Relaxed structures from a DFT study of these cases:
- an O vacancy with added Cl near the interface of amorphous SiO2 on amorphous InGaZnO4
- an O vacancy near the interface of amorphous SiO2 on amorphous InGaZnO4

They can include metastable forms and reference structures, such as a clean host or a free molecule. Learned potentials proposed many of the starting structures, and made any amorphous part.

A periodic cell (ClGa20In20O149Si35Zn20, net moment 1 μB), relaxed in r2SCAN:
245
Lattice="11 0 0 0 11 0 0 0 26.3236" pbc="T T T"
Si 9.323 10.084 0.101
O 4.752 10.296 0.064
O 7.631 9.982 0.166
O 9.78 0.556 0.424
O 6.739 1.901 0.393
O 1.56 7.485 0.493
Zn 8.853 2.146 0.611
O 4.655 3.749 0.569
Zn 0.482 5.791 0.552
Ga 6.283 0.168 0.717
O 2.172 2.514 0.725
O 2.095 10.433 0.806
In 5.413 5.798 0.924
O 9.583 6.03 0.982
O 6.665 7.46 1.142
O 10.008 9.044 1.168
In 8.653 7.558 1.908
Ga 0.918 8.74 1.878
Zn 3.006 3.895 1.978
O 9.049 3.299 2.136
In 1.904 1.022 2.189
O 1.09 4.765 2.171
O 6.05 10.813 2.479
O 4.29 5.432 2.669
Zn 4.621 9.402 2.674
Ga 10.697 3.659 2.823
O 2.701 8.475 2.812
O 5.985 2.885 3.139
O 10.957 7.509 3.079
O 0.719 10.261 3.149
O 0.444 2.053 3.278
O 3.511 10.952 3.325
O 3.129 2.554 3.447
Zn 7.85 2.571 3.428
Zn 3.662 7.019 3.733
O 8.152 8.567 3.651
Ga 5.561 4.554 3.769
Zn 7.448 10.332 3.795
O 7.014 5.688 3.884
Zn 0.824 5.95 3.864
In 5.037 1.243 4.003
O 8.555 0.903 4.144
Ga 2.251 9.854 4.129
O 5.119 8.263 4.244
O 10.381 4.588 4.458
In 10.632 0.651 4.602
Zn 6.841 7.464 4.842
In 9.961 8.231 4.779
O 2.413 6.168 4.948
Ga 2.526 2.218 5.169
In 8.418 4.995 5.338
O 6.234 10.936 5.251
O 1.699 0.575 5.411
O 4.769 4.587 5.431
O 7.32 3.208 5.532
O 2.595 9.05 5.7
O 10.177 9.981 5.763
O 4.207 1.862 5.915
O 8.611 6.997 5.861
Zn 5.07 9.399 5.918
O 0.21 7.104 6.116
In 7.948 1.243 6.257
O 10.124 1.919 6.25
O 1.863 3.584 6.291
Zn 10.867 3.719 6.257
Ga 3.161 4.987 6.263
Ga 1.936 7.546 6.518
Ga 5.677 3.545 6.71
O 6.216 8.018 6.891
O 9.47 4.819 7.269
In 2.033 10.523 7.272
O 3.174 6.45 7.413
O 6.17 1.86 7.492
Ga 9.986 6.695 7.476
O 4.238 10.163 7.522
O 6.572 4.97 7.634
Ga 4.545 0.982 7.654
Zn 9.92 9.969 7.672
O 7.938 10.688 7.781
O 4.035 3.96 7.895
Zn 5.33 6.61 8.009
Ga 7.464 8.843 7.964
O 1.618 8.634 8.187
O 2.788 1.305 8.315
Zn 10.457 1.751 8.265
O 9.208 8.217 8.271
O 0.317 0.028 8.428
O 8.584 2.263 8.388
Ga 2.453 3.113 8.485
Ga 7.969 4.046 8.526
O 0.623 3.297 8.845
O 0.364 6.21 8.758
Ga 7.03 1.238 9.144
In 2.271 7.015 9.428
O 4.407 7.577 9.484
O 5.155 0.653 9.577
Ga 10.773 4.749 9.662
O 6.866 8.932 9.71
In 4.812 9.57 9.729
O 6.677 3.169 9.781
Zn 4.966 4.144 9.848
O 8.92 4.906 9.896
Zn 0.934 9.657 9.953
O 3.241 3.123 10.285
O 6.153 5.792 10.64
O 2.86 10.097 10.628
O 7.742 0.602 10.74
In 3.171 1.119 10.745
O 3.287 5.668 10.688
In 8.458 9.572 10.904
O 10.408 10.363 10.924
O 1.359 8.05 11.141
Ga 7.902 5.833 11.197
Ga 4.719 6.719 11.321
O 0.375 5.007 11.409
O 9.817 2.479 11.531
In 7.77 2.579 11.499
Zn 2.208 4.252 11.515
O 8.935 7.285 11.678
Ga 10.749 0.926 11.885
O 1.449 1.652 12.027
O 4.773 8.511 12.029
O 5.905 2.463 12.376
O 7.859 4.495 12.531
In 0.184 6.942 12.45
Zn 10.03 4.084 12.587
In 2.718 8.995 12.68
O 3.83 0.81 12.761
O 7.612 9.503 12.827
O 4.601 5.715 13.105
Si 5.196 1.414 13.413
O 2.483 4.193 13.446
O 2.211 6.886 13.437
O 9.98 0.153 13.456
Ga 5.788 9.191 13.515
Zn 8.515 7.91 13.563
Zn 8.011 0.236 13.703
O 6.051 0.117 13.83
In 5.998 4.167 13.751
O 10.105 5.638 13.781
O 10.382 8.462 13.753
O 1.396 10.169 13.775
In 2.496 2.067 13.93
Si 3.146 5.634 13.906
Si 10.861 9.955 14.186
O 8.038 2.13 14.272
Cl 10.985 2.867 14.402
O 6.647 7.72 14.361
O 4.705 2.501 14.514
O 4.099 9.21 14.497
Si 9.103 2.621 15.342
Si 9.681 5.548 15.336
O 6.396 5.229 15.403
O 3.423 5.623 15.507
Si 6.942 6.7 15.602
O 8.604 6.739 15.589
O 10.398 10.165 15.75
O 8.935 4.155 15.77
O 2.158 1.937 15.897
Si 4.016 9.608 16.081
O 0.015 5.689 16.201
O 5.363 10.45 16.369
O 9.514 1.604 16.504
O 2.724 10.46 16.515
O 7.885 10.65 16.574
Si 9.463 10.987 16.771
O 4.413 3.686 17.011
Si 3.57 5.051 17.016
O 6.499 7.324 17.012
Si 2.467 0.959 17.109
O 4.074 8.338 17.068
Si 6.484 0.112 17.287
O 6.278 1.726 17.322
O 2.073 4.838 17.62
Si 0.585 5.461 17.683
Si 4.95 2.48 17.921
Si 5.143 7.445 17.882
O 3.769 1.379 18.007
O 4.388 6.029 18.028
O 1.224 0.962 18.143
O 0.604 6.949 18.324
O 9.941 10.695 18.276
O 10.59 4.493 18.522
O 6.426 10.569 18.809
Si 10.959 0.679 19.08
O 5.662 8.081 19.289
O 10.088 2.014 19.366
O 5.361 3.061 19.383
O 2.612 8.079 19.654
Si 10.355 3.535 19.806
Si 1.165 7.357 19.766
Si 5.831 9.579 19.931
O 3.142 4.006 20.404
O 4.319 9.943 20.405
O 0.435 0.011 20.458
O 0.17 8.383 20.522
Si 4.721 3.82 20.646
O 1.341 6.004 20.618
O 0.683 3.484 20.71
O 9.12 4.088 20.717
O 5.306 5.32 20.869
Si 3.339 8.776 20.932
Si 1.804 4.546 21.107
O 6.718 9.695 21.267
Si 0.639 9.699 21.362
O 4.081 7.601 21.774
O 2.184 9.489 21.808
O 4.962 2.965 21.994
Si 5.06 6.355 22.09
Si 8.826 3.935 22.302
O 6.52 6.926 22.422
O 7.532 3.01 22.546
O 1.978 4.668 22.697
O 10.804 9.855 22.709
O 6.061 0.794 22.839
O 8.93 8.02 22.843
Si 6.733 10.322 22.783
Si 6.097 2.392 22.988
O 10.166 3.38 23.008
O 8.565 5.383 23.042
O 8.308 10.577 23.107
Si 7.888 6.862 23.237
O 4.428 5.512 23.349
Si 9.43 9.466 23.415
O 6.058 9.336 23.844
Si 2.962 5.038 23.907
O 5.749 2.838 24.508
Si 10.587 3.417 24.58
O 2.392 6.343 24.697
O 0.759 2.333 24.815
O 2.993 3.686 24.805
O 7.613 6.924 24.84
O 9.707 9.418 24.994
O 3.004 0.915 25.126
O 2.841 9.084 25.066
O 10.929 4.912 25.154
O 9.153 3.154 25.33
Si 2.263 2.36 25.435
In 8.723 5.248 25.647
Si 2.767 7.571 25.694
In 6.2 8.443 25.651
Si 3.155 10.467 25.897
Si 5.946 3.206 26.075
O 4.317 7.277 26.178
O 6.87 4.551 26.26

A periodic cell (ClGa20In20O149Si35Zn20, net moment 1 μB), relaxed in r2SCAN:
245
Lattice="11 0 0 0 11 0 0 0 26.3236" pbc="T T T"
Si 9.331 10.083 0.112
O 4.758 10.293 0.069
O 7.639 9.983 0.169
O 9.789 0.553 0.446
O 6.746 1.9 0.388
O 1.563 7.479 0.496
Zn 8.854 2.144 0.62
O 4.662 3.746 0.569
Zn 0.481 5.786 0.575
Ga 6.29 0.169 0.718
O 2.173 2.511 0.727
O 2.096 10.433 0.797
In 5.424 5.798 0.926
O 9.58 6.016 1
O 6.676 7.46 1.151
O 10.012 9.034 1.172
In 8.661 7.555 1.925
Ga 0.921 8.732 1.885
Zn 3.008 3.896 1.974
In 1.89 1.014 2.186
O 9.053 3.259 2.172
O 1.085 4.752 2.19
O 6.053 10.817 2.479
O 4.296 5.426 2.664
Zn 4.614 9.405 2.661
Ga 10.698 3.643 2.849
O 2.695 8.472 2.814
O 6.007 2.88 3.147
O 10.958 7.493 3.08
O 0.725 10.267 3.132
O 0.465 2.051 3.328
O 3.504 10.951 3.308
O 3.145 2.56 3.44
Zn 7.862 2.525 3.47
Zn 3.667 7.017 3.722
O 8.173 8.573 3.675
Ga 5.565 4.548 3.766
Zn 7.41 10.316 3.828
O 7.02 5.681 3.886
Zn 0.816 5.934 3.89
In 5.021 1.248 3.986
Ga 2.247 9.857 4.132
O 8.565 0.853 4.202
O 5.128 8.259 4.216
O 10.372 4.566 4.485
In 10.643 0.629 4.636
Zn 6.837 7.458 4.842
In 9.978 8.208 4.792
O 2.427 6.165 4.941
Ga 2.525 2.238 5.155
In 8.408 4.987 5.346
O 6.175 10.938 5.25
O 1.738 0.582 5.399
O 4.77 4.6 5.427
O 7.311 3.19 5.557
O 2.647 9.041 5.691
O 10.522 9.885 5.782
O 4.218 1.908 5.91
O 8.613 6.995 5.869
Zn 5.031 9.384 5.91
O 0.227 7.029 6.108
In 7.927 1.236 6.306
O 10.117 1.881 6.295
O 1.852 3.588 6.292
Zn 10.85 3.684 6.288
Ga 3.161 4.989 6.264
Ga 1.941 7.545 6.502
Ga 5.652 3.532 6.703
O 6.196 7.996 6.864
O 9.447 4.803 7.282
In 1.983 10.508 7.25
O 3.189 6.457 7.409
O 6.135 1.841 7.528
Ga 10.013 6.659 7.488
O 4.227 10.163 7.538
Ga 4.494 0.985 7.624
O 6.546 4.963 7.633
Zn 9.972 9.887 7.64
O 8.081 10.548 7.559
O 4.004 3.953 7.889
Ga 7.493 8.8 7.902
Zn 5.308 6.621 7.998
O 1.601 8.615 8.164
O 2.745 1.296 8.273
Zn 10.386 1.701 8.314
O 9.22 8.149 8.296
O 8.51 2.264 8.418
O 0.302 0.002 8.467
Ga 2.405 3.096 8.456
Ga 7.956 4.078 8.527
O 0.572 3.264 8.831
O 0.394 6.162 8.758
Ga 6.863 1.419 9.258
In 2.277 7.012 9.42
O 4.396 7.604 9.486
O 5.074 0.703 9.613
O 6.862 9.02 9.634
Ga 10.772 4.722 9.677
In 4.794 9.601 9.698
O 6.619 3.26 9.836
Zn 4.88 4.22 9.835
O 8.921 4.89 9.919
Zn 0.916 9.669 9.969
O 3.171 3.119 10.26
O 6.196 5.885 10.63
O 2.84 10.107 10.639
O 7.692 0.679 10.737
O 3.359 5.643 10.654
In 3.139 1.13 10.765
In 8.425 9.655 10.854
O 10.386 10.39 10.951
O 1.358 8.047 11.124
Ga 7.924 5.865 11.21
Ga 4.746 6.76 11.319
O 0.391 5.019 11.413
In 7.787 2.646 11.548
Zn 2.221 4.275 11.514
O 9.827 2.501 11.557
O 8.97 7.306 11.678
Ga 10.748 0.94 11.92
O 4.773 8.544 12.03
O 1.444 1.661 12.066
O 5.912 2.494 12.397
In 0.163 6.969 12.441
Zn 10.077 4.097 12.615
O 7.854 4.543 12.559
In 2.716 9.008 12.678
O 3.836 0.84 12.774
O 7.597 9.544 12.782
O 4.604 5.752 13.104
Si 5.202 1.442 13.429
O 2.495 4.216 13.442
O 2.209 6.906 13.425
O 9.979 0.171 13.489
Zn 8.512 7.962 13.53
Ga 5.785 9.223 13.514
Zn 8.011 0.252 13.708
In 5.991 4.204 13.767
O 10.116 5.654 13.791
O 10.376 8.479 13.771
O 1.394 10.173 13.781
O 6.055 0.143 13.852
In 2.507 2.095 13.949
Si 3.148 5.662 13.903
Si 10.864 9.966 14.208
O 8.05 2.154 14.266
Cl 10.997 2.884 14.434
O 6.676 7.767 14.357
O 4.709 2.527 14.53
O 4.101 9.228 14.502
Si 9.682 5.57 15.345
Si 9.103 2.641 15.351
O 6.389 5.278 15.409
O 3.424 5.642 15.505
Si 6.955 6.743 15.604
O 8.613 6.761 15.608
O 8.93 4.176 15.774
O 10.41 10.179 15.773
O 2.165 1.968 15.916
Si 4.015 9.627 16.086
O 0.018 5.701 16.211
O 5.365 10.46 16.381
O 9.504 1.62 16.513
O 2.726 10.487 16.514
O 7.888 10.659 16.584
Si 9.465 0.002 16.785
O 4.42 3.704 17.012
Si 3.58 5.07 17.015
O 6.497 7.38 17.003
Si 2.472 0.981 17.121
O 4.059 8.358 17.075
Si 6.487 0.125 17.295
O 6.283 1.74 17.32
O 2.084 4.861 17.624
Si 0.593 5.477 17.69
Si 4.958 2.498 17.922
Si 5.143 7.472 17.88
O 3.776 1.398 18.017
O 4.405 6.048 18.021
O 1.229 0.977 18.154
O 0.611 6.965 18.332
O 9.941 10.713 18.29
O 10.603 4.505 18.531
O 6.429 10.591 18.82
Si 10.964 0.694 19.092
O 5.662 8.101 19.291
O 10.094 2.029 19.378
O 5.376 3.079 19.381
O 2.623 8.089 19.666
Si 10.365 3.549 19.816
Si 1.175 7.368 19.776
Si 5.836 9.595 19.939
O 3.153 4.015 20.402
O 4.327 9.957 20.42
O 0.444 0.022 20.467
O 0.18 8.393 20.532
Si 4.732 3.832 20.647
O 1.35 6.012 20.622
O 0.695 3.491 20.717
O 9.133 4.105 20.727
O 5.313 5.332 20.874
Si 3.348 8.787 20.945
Si 1.817 4.554 21.109
O 6.728 9.702 21.273
Si 0.648 9.71 21.372
O 4.091 7.611 21.786
O 2.193 9.499 21.819
O 4.974 2.972 21.992
Si 5.07 6.363 22.099
Si 8.836 3.944 22.311
O 6.531 6.933 22.428
O 7.543 3.017 22.547
O 1.994 4.673 22.698
O 10.813 9.866 22.718
O 6.07 0.801 22.843
Si 6.741 10.328 22.79
O 8.941 8.026 22.852
Si 6.107 2.399 22.988
O 10.173 3.385 23.019
O 8.574 5.389 23.057
O 8.316 10.583 23.115
Si 7.897 6.87 23.246
O 4.441 5.516 23.357
Si 9.439 9.474 23.424
Si 2.975 5.039 23.912
O 6.067 9.342 23.851
O 5.757 2.847 24.506
Si 10.595 3.418 24.59
O 2.404 6.342 24.701
O 0.768 2.332 24.817
O 3.002 3.685 24.808
O 7.621 6.931 24.849
O 9.718 9.427 25.002
O 3.017 0.916 25.126
O 2.85 9.081 25.067
O 10.938 4.912 25.167
O 9.163 3.153 25.343
Si 2.271 2.358 25.437
In 8.731 5.251 25.65
Si 2.773 7.57 25.7
In 6.207 8.447 25.659
Si 3.162 10.467 25.896
Si 5.954 3.206 26.074
O 4.324 7.279 26.188
O 6.879 4.552 26.262

A periodic cell (ClGa20In20O149Si35Zn20, charge +1), relaxed in r2SCAN:
245
Lattice="11 0 0 0 11 0 0 0 26.3236" pbc="T T T"
Si 9.338 10.105 0.086
O 7.641 9.974 0.151
O 4.722 10.283 0.165
O 6.72 1.897 0.401
O 9.761 0.566 0.493
O 1.573 7.464 0.527
Zn 8.833 2.163 0.638
O 4.645 3.757 0.587
Zn 0.469 5.786 0.583
Ga 6.298 0.158 0.728
O 2.158 2.499 0.749
O 2.051 10.403 0.824
In 5.433 5.801 0.935
O 9.566 6.019 1.019
O 10.029 9.04 1.132
O 6.678 7.472 1.168
In 8.675 7.592 1.91
Ga 0.949 8.767 1.867
Zn 3.031 3.887 1.971
In 1.892 1.013 2.21
O 9.078 3.249 2.211
O 1.096 4.749 2.203
O 6.1 10.818 2.502
Zn 4.635 9.415 2.648
O 4.343 5.428 2.69
O 2.727 8.482 2.826
Ga 10.719 3.642 2.885
O 10.981 7.518 3.077
O 6.051 2.878 3.182
O 0.75 10.279 3.159
O 3.526 10.959 3.311
O 0.502 2.064 3.389
Zn 7.901 2.506 3.507
O 3.192 2.57 3.454
Zn 3.702 7.025 3.725
O 8.201 8.571 3.693
Ga 5.6 4.546 3.792
O 7.06 5.671 3.939
Zn 0.845 5.953 3.868
Zn 7.431 10.313 3.879
In 5.058 1.236 3.988
Ga 2.276 9.853 4.146
O 5.165 8.265 4.219
O 8.595 0.842 4.259
O 10.392 4.582 4.517
In 10.68 0.632 4.685
In 10.005 8.211 4.795
O 2.452 6.171 4.927
Zn 6.855 7.447 4.859
Ga 2.596 2.246 5.169
O 6.178 10.929 5.287
O 1.802 0.599 5.421
In 8.432 4.996 5.405
O 4.814 4.622 5.456
O 7.339 3.191 5.597
O 2.719 9.038 5.706
O 10.678 9.85 5.78
O 4.304 1.929 5.927
O 8.642 7.018 5.917
Zn 5.036 9.344 5.933
O 0.232 7.03 6.117
O 10.135 1.914 6.316
O 1.914 3.583 6.311
Zn 10.906 3.704 6.307
Ga 3.201 5.02 6.269
In 7.946 1.268 6.362
Ga 1.938 7.555 6.495
Ga 5.686 3.54 6.733
O 6.236 7.966 6.894
O 9.482 4.8 7.318
In 2.072 10.521 7.253
O 3.051 6.416 7.438
O 8.26 10.5 7.382
Ga 10.035 6.67 7.516
Ga 4.595 0.997 7.634
O 6.206 1.875 7.649
Zn 10.115 9.851 7.642
O 4.301 10.183 7.571
O 6.646 4.949 7.655
Ga 7.562 8.855 7.797
O 4.06 3.937 7.894
O 1.611 8.647 8.17
O 2.845 1.29 8.281
Zn 10.423 1.697 8.304
Zn 5.697 6.64 8.328
O 0.392 0.046 8.447
Ga 2.434 3.08 8.41
O 9.245 8.165 8.356
O 8.551 2.223 8.527
Ga 8.021 4.051 8.581
O 0.604 3.275 8.774
O 0.38 6.191 8.793
In 2.314 6.98 9.387
Ga 6.91 1.496 9.504
O 4.386 7.661 9.46
O 6.893 9.169 9.507
O 5.159 0.714 9.719
Ga 10.823 4.702 9.685
In 4.822 9.626 9.718
Zn 4.882 4.133 9.789
O 6.678 3.358 9.919
Zn 0.993 9.652 9.933
O 8.979 4.868 9.981
O 3.155 3.09 10.231
O 6.343 6.211 10.39
O 3.554 5.59 10.531
O 2.872 10.117 10.679
In 3.19 1.137 10.78
In 8.5 9.382 10.765
O 10.346 10.3 10.769
O 7.859 0.805 10.998
O 1.407 8.018 11.099
Ga 7.961 5.912 11.188
O 0.616 5.051 11.319
Ga 4.815 6.784 11.278
Zn 2.483 4.321 11.539
O 9.933 2.635 11.582
O 9.048 7.332 11.625
Ga 10.566 0.9 11.676
In 7.87 2.9 11.769
O 1.325 1.431 11.95
O 4.774 8.543 12.017
O 5.836 2.546 12.285
In 0.161 6.926 12.386
O 7.562 4.805 12.604
O 7.531 9.402 12.618
Zn 10.929 3.863 12.711
In 2.717 8.929 12.657
O 3.813 0.978 12.823
Zn 7.922 0.288 13.086
O 4.506 5.819 13.056
O 9.932 0.127 13.296
Si 5.229 1.553 13.439
O 2.337 4.318 13.421
O 2.137 6.995 13.473
Ga 5.75 9.28 13.503
Zn 8.463 7.957 13.552
O 6.057 0.162 13.681
O 10.214 5.473 13.661
O 10.365 8.452 13.694
In 5.856 4.295 13.826
O 1.33 10.174 13.819
In 2.075 1.196 13.907
O 8.166 2.143 13.924
Si 3.054 5.704 13.899
Si 10.734 9.958 14.125
O 6.609 7.93 14.485
O 4.009 9.323 14.455
O 5.084 2.558 14.669
Cl 0.129 2.763 14.74
Si 9.022 2.584 15.18
Si 9.652 5.488 15.181
O 8.593 6.723 15.335
O 6.272 5.392 15.452
O 3.398 5.657 15.482
O 8.826 4.125 15.56
Si 6.938 6.805 15.623
O 10.237 10.206 15.653
O 2.479 1.751 15.765
Si 3.995 9.608 16.077
O 10.898 5.633 16.171
O 5.26 10.575 16.31
O 9.216 1.58 16.398
O 2.67 10.331 16.658
O 7.76 10.539 16.681
Si 9.306 10.976 16.73
O 4.327 3.679 17.026
Si 3.549 5.078 16.995
O 4.224 8.297 16.964
Si 2.509 0.901 17.115
O 6.659 7.336 17.12
Si 6.378 0.124 17.316
O 6.245 1.742 17.375
O 2.033 4.902 17.573
Si 0.516 5.45 17.646
Si 4.905 2.497 17.941
Si 5.226 7.423 17.887
O 1.151 1.088 17.973
O 4.42 6.03 17.991
O 3.74 1.368 18.072
O 9.932 10.726 18.184
O 0.499 6.934 18.294
O 10.574 4.449 18.505
O 6.238 10.573 18.827
Si 10.959 0.7 18.981
O 5.612 8.068 19.328
O 10.069 1.996 19.359
O 5.31 3.098 19.395
Si 1.047 7.334 19.748
O 2.518 8.015 19.659
Si 10.345 3.514 19.808
Si 5.715 9.573 19.967
O 0.536 10.977 20.293
O 3.119 4.123 20.413
O 4.196 9.894 20.437
O 0.053 8.389 20.466
O 1.177 5.993 20.631
O 0.678 3.453 20.712
Si 4.69 3.865 20.658
O 9.114 4.071 20.723
O 5.336 5.336 20.899
Si 3.233 8.709 20.948
Si 1.748 4.57 21.118
Si 0.563 9.705 21.281
O 6.606 9.718 21.301
O 4.005 7.556 21.793
O 2.062 9.397 21.825
O 4.908 2.996 22.005
Si 5.035 6.355 22.119
Si 8.796 3.939 22.305
O 7.493 3.023 22.548
O 6.471 6.972 22.486
O 10.657 9.989 22.561
O 1.939 4.689 22.709
Si 6.623 10.343 22.817
O 5.973 0.824 22.863
O 8.901 8.052 22.864
Si 6.049 2.421 22.991
O 10.129 3.386 23.034
O 8.536 5.399 23.03
Si 7.87 6.879 23.245
O 8.191 10.588 23.163
O 4.41 5.492 23.37
Si 9.375 9.528 23.388
Si 2.942 5.019 23.917
O 5.936 9.376 23.894
O 5.729 2.872 24.52
Si 10.562 3.413 24.6
O 2.391 6.314 24.739
O 0.729 2.322 24.845
O 2.967 3.658 24.811
O 7.619 6.934 24.86
O 9.752 9.516 24.954
O 2.846 9.063 25.099
O 2.984 0.892 25.166
O 10.909 4.908 25.183
O 9.13 3.159 25.36
Si 2.238 2.34 25.452
In 8.718 5.259 25.66
Si 2.773 7.548 25.719
In 6.199 8.436 25.657
Si 3.14 10.445 25.933
Si 5.934 3.208 26.086
O 4.327 7.267 26.205
O 6.872 4.547 26.296

A periodic cell (ClGa20In20O149Si35Zn20, charge +1), relaxed in r2SCAN:
245
Lattice="11 0 0 0 11 0 0 0 26.3236" pbc="T T T"
Si 9.324 10.091 0.121
O 4.738 10.277 0.119
O 7.63 9.97 0.193
O 6.726 1.891 0.411
O 9.768 0.556 0.489
O 1.565 7.467 0.518
Zn 8.838 2.151 0.628
O 4.651 3.745 0.582
Zn 0.463 5.787 0.585
Ga 6.283 0.157 0.739
O 2.166 2.498 0.747
O 2.072 10.407 0.822
In 5.42 5.79 0.925
O 9.558 6.02 1.008
O 6.65 7.466 1.171
O 10.016 9.036 1.173
In 8.643 7.576 1.901
Ga 0.937 8.748 1.877
Zn 3.015 3.886 1.976
In 1.887 1.007 2.204
O 9.061 3.255 2.194
O 1.082 4.746 2.2
O 6.06 10.81 2.508
O 4.316 5.423 2.679
Zn 4.62 9.402 2.683
O 2.726 8.474 2.828
Ga 10.704 3.638 2.869
O 10.983 7.5 3.08
O 6.015 2.869 3.179
O 0.735 10.265 3.153
O 3.506 10.953 3.33
O 0.476 2.052 3.359
Zn 7.869 2.513 3.474
O 3.156 2.564 3.455
Zn 3.686 7.013 3.738
O 8.174 8.572 3.671
Ga 5.572 4.542 3.785
O 7.031 5.667 3.91
Zn 0.832 5.937 3.881
Zn 7.416 10.314 3.862
In 5.031 1.233 4.006
Ga 2.254 9.846 4.148
O 8.565 0.856 4.235
O 5.145 8.255 4.26
O 10.382 4.563 4.508
In 10.649 0.636 4.663
In 9.979 8.206 4.772
O 2.435 6.162 4.937
Zn 6.847 7.445 4.863
Ga 2.544 2.238 5.167
O 6.182 10.93 5.288
O 1.744 0.591 5.422
O 4.784 4.615 5.449
In 8.422 4.984 5.365
O 7.314 3.202 5.589
O 2.651 9.036 5.712
O 10.537 9.875 5.77
O 4.241 1.909 5.919
O 8.61 6.997 5.863
Zn 5.042 9.35 5.958
O 0.204 7.032 6.099
In 7.925 1.263 6.337
O 10.11 1.9 6.314
O 1.876 3.583 6.316
Zn 10.868 3.694 6.317
Ga 3.176 5.016 6.281
Ga 1.905 7.548 6.509
Ga 5.667 3.558 6.729
O 6.23 7.994 6.945
O 9.454 4.817 7.306
In 2.008 10.516 7.262
O 3.027 6.418 7.452
Ga 10.004 6.678 7.492
O 8.155 10.577 7.543
Ga 4.52 1.001 7.631
O 6.15 1.874 7.583
Zn 10.031 9.877 7.635
O 4.247 10.181 7.558
O 6.601 4.97 7.663
O 4.027 3.942 7.888
Ga 7.524 8.876 7.901
O 1.567 8.645 8.173
O 2.763 1.298 8.265
Zn 10.374 1.702 8.329
Zn 5.657 6.646 8.328
O 9.223 8.17 8.297
Ga 2.394 3.094 8.404
O 0.319 0.031 8.467
O 8.511 2.276 8.474
Ga 7.985 4.083 8.573
O 0.566 3.286 8.795
O 0.357 6.209 8.784
Ga 6.846 1.492 9.358
In 2.283 7.012 9.404
O 4.372 7.658 9.476
O 5.073 0.734 9.649
O 6.868 9.112 9.625
Ga 10.785 4.736 9.668
In 4.784 9.638 9.717
Zn 4.838 4.171 9.795
O 6.616 3.331 9.896
O 8.946 4.873 9.978
Zn 0.911 9.656 9.954
O 3.133 3.107 10.225
O 6.284 6.13 10.445
O 3.464 5.616 10.583
O 2.817 10.123 10.633
O 7.711 0.758 10.824
In 3.108 1.138 10.765
In 8.407 9.71 10.877
O 10.38 10.392 10.928
O 1.373 8.037 11.114
Ga 7.937 5.905 11.219
Ga 4.774 6.793 11.293
O 0.497 5.047 11.365
Zn 2.319 4.314 11.494
O 9.857 2.522 11.597
In 7.819 2.745 11.668
O 8.997 7.33 11.692
Ga 10.738 0.921 11.925
O 4.753 8.566 12.022
O 1.42 1.672 12.08
O 5.883 2.49 12.37
In 0.132 6.984 12.419
Zn 10.481 3.975 12.648
O 7.642 4.66 12.566
In 2.694 9.014 12.684
O 3.821 0.83 12.759
O 7.567 9.52 12.78
O 4.564 5.782 13.06
Si 5.189 1.442 13.403
O 2.475 4.222 13.426
O 2.172 6.916 13.422
O 9.945 0.148 13.466
Ga 5.745 9.231 13.528
Zn 8.484 7.957 13.555
Zn 7.982 0.242 13.667
O 10.155 5.556 13.727
O 6.036 0.144 13.845
In 5.9 4.224 13.773
O 10.365 8.465 13.786
O 1.361 10.185 13.767
Si 3.119 5.68 13.893
In 2.51 2.079 13.952
O 8.058 2.165 14.159
Si 10.836 9.96 14.211
O 6.601 7.773 14.361
O 4.686 2.527 14.507
O 4.05 9.239 14.494
Cl 0.025 2.805 14.575
Si 9.041 2.629 15.32
Si 9.66 5.536 15.271
O 6.321 5.276 15.424
O 3.421 5.626 15.483
O 8.58 6.738 15.451
Si 6.915 6.732 15.583
O 8.873 4.168 15.711
O 10.368 10.2 15.765
O 2.215 1.912 15.912
Si 3.981 9.603 16.093
O 10.954 5.69 16.194
O 5.314 10.466 16.367
O 9.37 1.611 16.5
O 2.683 10.425 16.567
O 7.833 10.614 16.58
Si 9.4 10.991 16.784
O 4.367 3.67 17.01
Si 3.562 5.057 17.003
O 6.537 7.352 17.016
O 4.086 8.311 17.042
Si 2.456 0.939 17.142
Si 6.441 0.106 17.296
O 6.244 1.723 17.319
O 2.052 4.878 17.586
Si 0.551 5.471 17.671
Si 4.919 2.477 17.933
Si 5.163 7.439 17.875
O 3.748 1.364 18.05
O 4.414 6.018 18.002
O 1.178 0.984 18.129
O 0.562 6.953 18.322
O 9.893 10.718 18.283
O 10.582 4.483 18.518
O 6.386 10.57 18.818
Si 10.926 0.691 19.085
O 5.653 8.076 19.29
O 10.058 2.024 19.381
O 5.344 3.073 19.383
O 2.584 8.056 19.658
Si 10.345 3.542 19.817
Si 1.129 7.35 19.769
Si 5.803 9.574 19.941
O 0.423 0.009 20.448
O 3.135 4.037 20.41
O 4.288 9.926 20.404
O 0.138 8.384 20.52
O 1.292 5.997 20.624
O 0.68 3.473 20.713
Si 4.713 3.832 20.652
O 9.125 4.112 20.739
O 5.312 5.324 20.881
Si 3.31 8.758 20.935
Si 1.787 4.55 21.114
O 6.684 9.693 21.282
Si 0.615 9.698 21.358
O 4.061 7.591 21.782
O 2.157 9.473 21.81
O 4.953 2.973 22
Si 5.048 6.352 22.103
Si 8.821 3.942 22.32
O 6.503 6.932 22.454
O 7.527 3.014 22.554
O 1.963 4.666 22.706
O 10.78 9.868 22.704
Si 6.707 10.326 22.795
O 6.042 0.801 22.851
O 8.918 8.022 22.877
Si 6.089 2.399 22.991
O 10.159 3.385 23.032
O 8.551 5.382 23.083
O 8.283 10.577 23.119
Si 7.873 6.865 23.262
O 4.417 5.503 23.36
Si 9.415 9.479 23.425
Si 2.953 5.022 23.915
O 6.031 9.352 23.871
O 5.749 2.845 24.518
Si 10.579 3.408 24.602
O 2.388 6.319 24.723
O 0.747 2.319 24.843
O 2.983 3.667 24.816
O 7.597 6.927 24.869
O 9.708 9.454 25.005
O 2.843 9.065 25.088
O 2.999 0.897 25.158
O 10.92 4.902 25.189
O 9.143 3.147 25.352
Si 2.254 2.344 25.452
In 8.719 5.247 25.648
Si 2.766 7.55 25.71
In 6.189 8.442 25.663
Si 3.146 10.447 25.921
Si 5.942 3.198 26.084
O 4.319 7.263 26.194
O 6.875 4.538 26.29
